Relaxed structures from a DFT study of an ordered monolayer of the amine C4H11N (R-NH2 → RNH2*, R = butyl) on bare Cu(100)

They can include metastable forms, forms that only their symmetry keeps from distorting, and reference structures, such as a clean host or a free molecule. Many lattices were held, and may come from another functional. Learned potentials proposed many of the starting structures, and made any amorphous part.

A slab (8 C, 24 Cu, 22 H and 2 N atoms), relaxed in rev-vdW-DF2 with the first 12 atoms held:
56
Lattice="5.035 0 0 0 7.5525 0 0 0 30" pbc="T T F"
Cu 1.259 1.259 1
Cu 3.776 1.259 1
Cu 1.259 3.776 1
Cu 3.776 3.776 1
Cu 1.259 6.294 1
Cu 3.776 6.294 1
Cu 0 0 2.78
Cu 2.518 0 2.78
Cu 0 2.518 2.78
Cu 2.518 2.518 2.78
Cu 0 5.035 2.78
Cu 2.518 5.035 2.78
Cu 1.275 1.266 4.62
Cu 3.761 1.267 4.626
Cu 1.258 3.777 4.644
Cu 3.776 3.776 4.646
Cu 1.241 6.286 4.626
Cu 3.791 6.286 4.62
Cu 0.001 0.033 6.399
Cu 0.004 2.506 6.363
Cu 2.514 5.046 6.363
Cu 2.518 7.519 6.398
Cu 2.532 2.505 6.541
Cu 0.007 5.048 6.54
N 2.317 2.464 8.706
N 4.837 5.075 8.708
H 1.377 2.061 8.79
H 3.896 5.473 8.8
H 4.792 4.078 8.944
H 4.292 1.875 9.028
H 2.266 3.459 8.951
H 1.778 5.658 9.035
H 3.089 0.664 9.42
H 0.578 6.873 9.425
C 3.306 1.743 9.522
C 0.792 5.793 9.527
C 3.391 2.164 10.988
H 3.563 3.258 11.043
H 1.043 4.275 11.047
C 0.871 5.37 10.992
H 0.424 1.603 11.158
H 2.937 5.939 11.174
H 2.431 1.978 11.504
H 4.943 5.554 11.503
H 4.334 0.349 11.681
C 4.52 1.437 11.719
C 1.995 6.095 11.733
H 1.805 7.183 11.705
C 4.694 1.884 13.169
H 4.904 2.965 13.229
H 2.39 4.556 13.229
C 2.168 5.635 13.179
H 0.49 1.354 13.661
H 2.99 6.17 13.681
H 3.781 1.69 13.756
H 1.25 5.812 13.764

A slab (8 C, 24 Cu, 22 H and 2 N atoms), relaxed in rev-vdW-DF2 with the first 12 atoms held:
56
Lattice="2.5175 7.5525 0 -5.035 0 0 0 0 30" pbc="T T F"
Cu -3.776 1.259 1
Cu -1.259 1.259 1
Cu -1.259 3.776 1
Cu 1.259 3.776 1
Cu -1.259 6.294 1
Cu 1.259 6.294 1
Cu -2.518 0 2.78
Cu 0 0 2.78
Cu -2.518 2.518 2.78
Cu 0 2.518 2.78
Cu -2.517 5.035 2.78
Cu 0 5.035 2.78
Cu -3.76 1.248 4.621
Cu -1.268 1.245 4.628
Cu -1.278 3.784 4.619
Cu 1.26 3.79 4.62
Cu -1.252 6.294 4.658
Cu 1.261 6.295 4.663
Cu -5.004 0.023 6.367
Cu -2.534 2.527 6.361
Cu -0.01 2.516 6.416
Cu -0.019 5.006 6.372
Cu -2.54 5.044 6.556
Cu 0.001 7.526 6.585
H -1.555 1.348 8.442
N -2.042 0.466 8.681
N -2.435 4.866 8.713
H -1.774 4.091 8.848
H 0.597 5.353 9.038
H -1.948 5.732 8.97
H 1.207 7.37 8.995
H -3.775 1.414 9.334
H 0.992 3.662 9.273
C 1.358 4.684 9.485
C -3.047 0.683 9.731
H -1.089 7.292 9.874
H -1.951 2.107 10.93
C 1.469 4.934 10.99
C -2.469 1.136 11.071
H -0.568 5.611 11.202
H 1.926 5.93 11.164
H -1.687 0.421 11.392
H -0.352 3.89 11.508
H -2.879 4.2 11.45
C 0.107 4.882 11.685
H -4.306 1.969 11.852
C -3.52 1.261 12.174
H -4.025 0.285 12.305
C 0.176 5.161 13.185
H -2.416 2.685 13.409
H 0.623 6.151 13.379
C -2.925 1.711 13.509
H -0.824 5.151 13.647
H 0.793 4.412 13.704
H -2.177 0.987 13.872
H -3.696 1.813 14.287

A slab (8 C, 24 Cu, 22 H and 2 N atoms), relaxed in rev-vdW-DF2 with the first 12 atoms held:
56
Lattice="-5.035 5.035 0 -2.5175 -5.035 0 0 0 30" pbc="T T F"
Cu -3.776 -1.259 1
Cu -1.259 -1.259 1
Cu -6.294 1.259 1
Cu -3.776 1.259 1
Cu -1.259 1.259 1
Cu -3.776 3.776 1
Cu -2.518 -2.517 2.78
Cu -5.035 0 2.78
Cu -2.518 0 2.78
Cu 0 0 2.78
Cu -5.035 2.518 2.78
Cu -2.518 2.518 2.78
Cu -3.795 -1.26 4.605
Cu -1.24 -1.263 4.606
Cu -6.274 1.259 4.599
Cu -1.285 1.266 4.612
Cu -3.773 1.293 4.675
Cu -3.775 3.74 4.662
Cu -2.517 -2.521 6.32
Cu -2.511 -5 6.366
Cu -5.038 -0.003 6.381
Cu -2.522 -0.042 6.398
Cu -5.067 2.523 6.552
Cu -2.503 2.489 6.583
H -3.8 -1.574 8.568
N -4.515 -2.3 8.734
N -5.343 2.728 8.685
H -1.281 -1.988 8.769
H -3.059 -3.774 8.859
H -4.753 3.54 8.904
H -4.146 1.078 9.123
H -5.259 -1.86 9.287
H -2.146 0.727 9.311
C -3.955 -3.467 9.435
H -5.868 0.834 9.36
C -5.052 1.56 9.533
C -3.625 -3.272 10.913
H -2.849 -2.488 11.026
H -7.282 0.108 11.017
C -4.873 1.845 11.025
H -4.103 2.633 11.154
H -3.552 0.164 11.33
H -1.395 -0.326 11.378
H -4.513 -2.896 11.454
H -5.801 2.263 11.454
C -0.632 0.457 11.551
H -5.233 -0.172 11.731
C -4.446 0.601 11.81
C -2.861 -4.468 13.046
H -2.143 -3.657 13.252
C -4.156 0.889 13.282
H -3.37 1.656 13.387
H -4.954 4.668 13.448
H -1.26 0.788 13.613
H -3.815 -0.015 13.813
H -5.05 1.264 13.804

A slab (8 C, 28 Cu, 22 H and 2 N atoms), relaxed in rev-vdW-DF2 with the first 14 atoms held:
60
Lattice="-7.5525 2.5175 0 -2.5175 -5.035 0 0 0 30" pbc="T T F"
Cu -3.776 -3.776 1
Cu -8.811 -1.259 1
Cu -6.294 -1.259 1
Cu -3.776 -1.259 1
Cu -1.259 -1.259 1
Cu -6.294 1.259 1
Cu -3.776 1.259 1
Cu -7.553 -2.517 2.78
Cu -5.035 -2.518 2.78
Cu -2.518 -2.518 2.78
Cu -7.553 0 2.78
Cu -5.035 0 2.78
Cu -2.518 0 2.78
Cu 0 0 2.78
Cu -6.31 -3.764 4.628
Cu -3.758 -3.757 4.631
Cu -6.309 -1.277 4.624
Cu -3.761 -1.27 4.635
Cu -1.279 -1.279 4.635
Cu -6.276 1.283 4.637
Cu -8.813 -1.259 4.679
Cu -5.037 -2.515 6.406
Cu -7.504 0.01 6.378
Cu -5.022 -0.045 6.402
Cu -0.051 -0.016 6.401
Cu -2.534 0.053 6.395
Cu -7.583 -2.518 6.581
Cu -2.534 -2.537 6.597
H -1.562 -1.257 8.436
N -7.407 -2.757 8.718
N -2.142 -2.075 8.682
H -6.606 -3.401 8.767
H -6.308 0.777 8.89
H -1.501 -2.778 9.068
H -7.101 -1.861 9.117
H -4.018 -1.253 9.127
H -9.439 -2.638 9.204
C -6.067 1.724 9.412
C -3.169 -1.706 9.678
H -4.089 -3.655 9.799
H -2.777 -0.94 10.376
C -3.636 -2.911 10.485
H -2.754 -3.4 10.949
C -5.921 1.479 10.911
H -7.379 -0.112 10.974
H -5.553 -2.136 11.127
H -5.052 0.819 11.093
H -8.051 1.492 11.295
H -8.223 -2.604 11.438
C -7.181 0.841 11.503
C -4.623 -2.518 11.588
H -2.86 0.51 12.002
H -4.199 -1.676 12.166
C -4.947 -3.666 12.542
C -7.079 0.579 13.005
H -4.037 -4.02 13.056
H -6.247 -0.108 13.232
H -5.672 -3.36 13.313
H -8.003 0.131 13.403
H -6.897 1.515 13.558

A slab (8 C, 28 Cu, 22 H and 2 N atoms), relaxed in rev-vdW-DF2 with the first 14 atoms held:
60
Lattice="-7.5525 2.5175 0 -2.5175 -5.035 0 0 0 30" pbc="T T F"
Cu -3.776 -3.776 1
Cu -8.811 -1.259 1
Cu -6.294 -1.259 1
Cu -3.776 -1.259 1
Cu -1.259 -1.259 1
Cu -6.294 1.259 1
Cu -3.776 1.259 1
Cu -7.553 -2.517 2.78
Cu -5.035 -2.518 2.78
Cu -2.518 -2.518 2.78
Cu -7.553 0 2.78
Cu -5.035 0 2.78
Cu -2.518 0 2.78
Cu 0 0 2.78
Cu -3.779 -3.777 4.613
Cu -3.78 -1.252 4.611
Cu -1.255 -1.261 4.61
Cu -6.308 -3.757 4.662
Cu -8.797 -1.278 4.656
Cu -6.316 -1.273 4.655
Cu -6.27 1.279 4.662
Cu -2.56 -5.016 6.428
Cu -4.995 -2.534 6.42
Cu -2.509 -2.506 6.402
Cu -7.555 0.045 6.412
Cu -5.034 -0.044 6.409
Cu -2.529 -0.01 6.433
Cu -7.555 -2.503 6.635
N -7.511 -2.508 8.733
H -1.42 -2.096 8.767
H -6.117 0.749 8.799
H -6.552 -2.229 8.973
H -8.118 -1.743 9.09
H -3.193 -3.711 9.303
H -4.427 0.584 9.294
C -5.314 1.236 9.388
H -3.638 -2.029 9.612
N -1.532 -2.505 9.71
C -2.948 -2.838 9.939
H -1.229 -1.78 10.371
H -6.57 -0.659 10.826
C -5.764 1.34 10.844
H -6.728 1.882 10.881
H -2.187 0.363 10.989
H -5.361 -3.055 11.244
C -3.212 -3.168 11.403
H -7.566 -3.09 11.432
H -4.939 -0.541 11.51
C -5.926 -0.043 11.48
C -4.602 -3.766 11.618
H -2.44 -3.871 11.767
H -3.105 -2.251 12.018
C -6.532 0.002 12.881
H -7.546 0.439 12.859
C -4.891 -4.11 13.078
H -3.379 0.496 13.206
H -6.616 -1.006 13.318
H -1.644 0.193 13.464
H -5.923 0.615 13.566
H -4.826 -3.213 13.717

A slab (8 C, 28 Cu, 22 H and 2 N atoms), relaxed in rev-vdW-DF2 with the first 14 atoms held:
60
Lattice="-7.5525 2.5175 0 -2.5175 -5.035 0 0 0 30" pbc="T T F"
Cu -3.776 -3.776 1
Cu -8.811 -1.259 1
Cu -6.294 -1.259 1
Cu -3.776 -1.259 1
Cu -1.259 -1.259 1
Cu -6.294 1.259 1
Cu -3.776 1.259 1
Cu -7.553 -2.517 2.78
Cu -5.035 -2.518 2.78
Cu -2.518 -2.518 2.78
Cu -7.553 0 2.78
Cu -5.035 0 2.78
Cu -2.518 0 2.78
Cu 0 0 2.78
Cu -3.764 -3.75 4.639
Cu -1.284 -1.271 4.625
Cu -8.826 -1.246 4.626
Cu -6.272 -1.248 4.631
Cu -6.276 1.246 4.624
Cu -3.788 1.234 4.636
Cu -3.775 -1.26 4.689
Cu -7.565 -2.473 6.397
Cu -5.086 -2.541 6.418
Cu -7.558 0.005 6.384
Cu -2.465 0.022 6.421
Cu -7.542 2.47 6.381
Cu -2.542 -2.498 6.589
Cu -5.026 -0.007 6.57
H -2.208 -4.014 8.526
N -2.373 -3.009 8.698
N -4.931 0.301 8.68
H -4.71 1.306 8.713
H -4.432 -2.812 9.021
H -4.095 -0.202 8.999
H -1.499 -2.631 9.078
H -6.949 0.567 9.059
H -6.361 -1.082 9.315
C -6.114 -0.018 9.494
C -3.502 -2.82 9.627
H -3.402 -1.822 10.092
H -1.209 0.163 10.21
C -3.615 -3.888 10.712
H -5.722 -3.554 11.038
C -5.983 0.265 10.988
H -5.78 1.343 11.146
H -2.675 -3.938 11.297
H -5.108 -0.279 11.392
H -8.103 0.425 11.378
C -4.803 -3.65 11.646
H -7.45 -1.208 11.582
C -7.234 -0.138 11.77
H -4.676 -2.679 12.162
H -2.604 -0.704 12.193
C -2.462 0.276 12.682
C -7.1 0.106 13.272
H -1.575 0.193 13.33
H -3.334 0.458 13.33
H -6.872 1.165 13.481
H -6.283 -0.499 13.698
H -8.024 -0.15 13.813

A slab (4 C, 16 Cu, 11 H and 1 N atoms), relaxed in rev-vdW-DF2 with the first 8 atoms held:
32
Lattice="5.035 0 0 0 5.035 0 0 0 30" pbc="T T F"
Cu 1.259 1.259 1
Cu 3.776 1.259 1
Cu 1.259 3.776 1
Cu 3.776 3.776 1
Cu 0 0 2.78
Cu 2.518 0 2.78
Cu 0 2.518 2.78
Cu 2.518 2.518 2.78
Cu 1.271 1.249 4.631
Cu 3.763 1.247 4.633
Cu 1.272 3.785 4.632
Cu 3.763 3.786 4.63
Cu 0 2.518 6.411
Cu 2.521 2.518 6.387
Cu 5.032 5.034 6.37
Cu 2.545 5.019 6.582
H 1.569 1.047 8.606
N 2.131 0.187 8.672
H 1.476 4.459 8.888
H 4.269 3.579 9.129
H 3.942 0.996 9.324
C 3.172 0.304 9.712
C 3.786 3.987 10.041
H 2.978 3.277 10.303
H 2.759 0.752 10.64
H 0.846 2.272 10.632
H 0.541 4.794 10.954
C 4.783 4.065 11.198
C 0.374 2.712 11.528
H 4.648 1.998 11.881
H 4.275 4.465 12.096
H 1.145 2.796 12.311

A slab (4 C, 16 Cu, 11 H and 1 N atoms), relaxed in rev-vdW-DF2 with the first 8 atoms held:
32
Lattice="2.5175 5.035 0 -5.035 0 0 0 0 30" pbc="T T F"
Cu -3.776 1.259 1
Cu -1.259 1.259 1
Cu -1.259 3.776 1
Cu 1.259 3.776 1
Cu -2.518 0 2.78
Cu 0 0 2.78
Cu -2.518 2.518 2.78
Cu 0 2.518 2.78
Cu -3.789 1.27 4.643
Cu -1.245 1.268 4.644
Cu -1.239 3.765 4.641
Cu 1.241 3.767 4.643
Cu -2.521 0.039 6.43
Cu -2.516 2.522 6.404
Cu -2.515 4.992 6.396
Cu 0.021 2.548 6.576
H -1.02 1.588 8.615
N -0.175 2.175 8.647
H 0.607 1.553 8.888
H -0.877 4.082 9.147
H 1.627 4.086 9.203
C -0.313 3.266 9.637
C 1.047 3.768 10.094
H -0.898 2.929 10.515
H -2.057 0.75 10.602
H -3.428 2.93 10.557
H -4.559 0.565 10.929
C 0.93 4.914 11.101
C -0.247 0.284 11.71
H 0.235 4.622 11.909
H -2.326 4.485 12.281
H -0.351 1.141 12.395

A slab (4 C, 16 Cu, 11 H and 1 N atoms), relaxed in rev-vdW-DF2 with the first 8 atoms held:
32
Lattice="2.5175 5.035 0 -5.035 0 0 0 0 30" pbc="T T F"
Cu -3.776 1.259 1
Cu -1.259 1.259 1
Cu -1.259 3.776 1
Cu 1.259 3.776 1
Cu -2.518 0 2.78
Cu 0 0 2.78
Cu -2.518 2.518 2.78
Cu 0 2.518 2.78
Cu -3.794 1.268 4.642
Cu -1.24 1.266 4.637
Cu -1.242 3.767 4.642
Cu 1.245 3.767 4.646
Cu -2.515 0.039 6.404
Cu -2.514 2.513 6.385
Cu -2.515 5 6.428
Cu 0.022 2.487 6.579
H -0.765 3.697 8.593
N -0.276 2.795 8.667
H -0.969 2.104 8.976
H -3.329 3.336 9.037
H -3.561 0.84 9.27
C 0.87 2.879 9.6
C -3.77 1.506 10.132
H -0.706 0.659 10.48
H 0.638 3.545 10.453
H -2.824 1.616 10.695
H -1.594 3.855 10.976
C 0.213 0.881 11.054
C -1.825 4.63 11.725
H -0.072 1.619 11.828
H -0.911 4.809 12.316
H -2.588 4.218 12.405
